Relaxed structures: Hg0.375Zn0.625S/Zn0.25Cd0.1875Mg0.5625S on GaAs(001)

Each layer is strained to the substrate's lattice, and an alloy is one quasirandom cell.

A superlattice of the two layers (Cd5Hg9Mg12S48Zn22), relaxed in r2SCAN:
96
Lattice="7.9917 0 0 0 7.9917 0 0 0 33.0811" pbc="T T T"
Zn 0.03 4.022 0.586
Zn 3.962 4.024 0.57
Zn 3.962 7.954 0.609
Hg 0.016 7.972 0.672
S 5.985 4.102 1.804
S 2.003 4.124 1.877
S 5.837 7.858 1.994
S 2.149 7.86 2.06
Hg 2.049 2.064 3.341
Hg 5.939 2.057 3.305
Zn 5.956 5.921 3.312
Zn 2.031 5.937 3.366
S 7.977 5.952 4.55
S 4.007 5.809 4.695
S 7.978 1.975 4.799
S 4.007 2.1 4.959
Zn 4.007 4.021 6.24
Hg 4.001 7.865 6.196
Hg 7.987 7.876 6.238
Hg 0 4.032 6.29
S 2.148 4.016 7.664
S 5.853 4.016 7.671
S 2.006 7.988 7.814
S 5.987 7.988 7.821
Zn 2.049 2.046 8.99
Zn 5.951 2.045 8.99
Zn 2.045 5.962 8.985
Zn 5.954 5.962 8.986
S 0.002 5.844 10.128
S 0.002 2.168 10.189
S 4.002 5.988 10.289
S 4.003 2.018 10.353
Hg 7.987 7.982 11.513
Zn 4.009 4.039 11.61
Zn 7.988 4.045 11.593
Zn 4.013 7.965 11.57
S 6.005 4.148 12.888
S 1.995 4.151 12.86
S 2.118 7.881 12.911
S 5.885 7.88 12.943
Hg 2.014 2.036 14.251
Hg 5.984 2.036 14.299
Zn 2.018 6.02 14.308
Zn 5.981 6.018 14.347
S 0.027 6.048 15.605
S 3.975 6.029 15.639
S 0.022 1.951 15.826
S 3.98 1.952 15.855
Zn 3.962 7.946 17.023
Zn 0.035 7.952 17.019
Mg 0.049 4.041 17.053
Mg 3.965 4.035 17.074
S 5.995 7.94 18.226
S 6.003 4.019 18.348
S 1.999 0.023 18.379
S 2.009 3.959 18.513
Cd 5.987 1.943 19.778
Zn 2.014 1.959 19.778
Mg 2.008 6.025 19.814
Cd 5.98 6.023 19.863
S 3.888 1.933 21.226
S 0.116 1.989 21.178
S 0.077 5.991 21.261
S 3.918 6.049 21.308
Mg 0.029 0.012 22.586
Zn 3.957 0.016 22.594
Mg 0.036 3.977 22.606
Mg 3.961 3.98 22.612
S 5.936 7.946 23.869
S 2.044 0.001 23.96
S 5.995 4.065 23.962
S 1.997 3.996 24.059
Mg 2.009 1.958 25.382
Cd 5.986 1.972 25.396
Mg 2.006 6.037 25.404
Mg 5.98 6.047 25.415
S 0.072 1.942 26.838
S 3.925 1.941 26.849
S 0.014 6.068 26.823
S 3.977 6.066 26.836
Mg 3.955 3.994 28.146
Zn 0.036 0.021 28.169
Zn 3.957 0.02 28.172
Mg 0.051 3.995 28.162
S 5.991 0.027 29.374
S 5.987 3.97 29.42
S 1.997 0.07 29.544
S 2.019 3.934 29.607
Zn 2.021 1.993 30.95
Mg 2.014 6.005 30.895
Cd 5.961 6.006 30.888
Cd 5.962 1.987 30.976
S 0.115 2.099 32.333
S 0.051 5.883 32.285
S 3.875 1.976 32.431
S 3.931 6.008 32.378
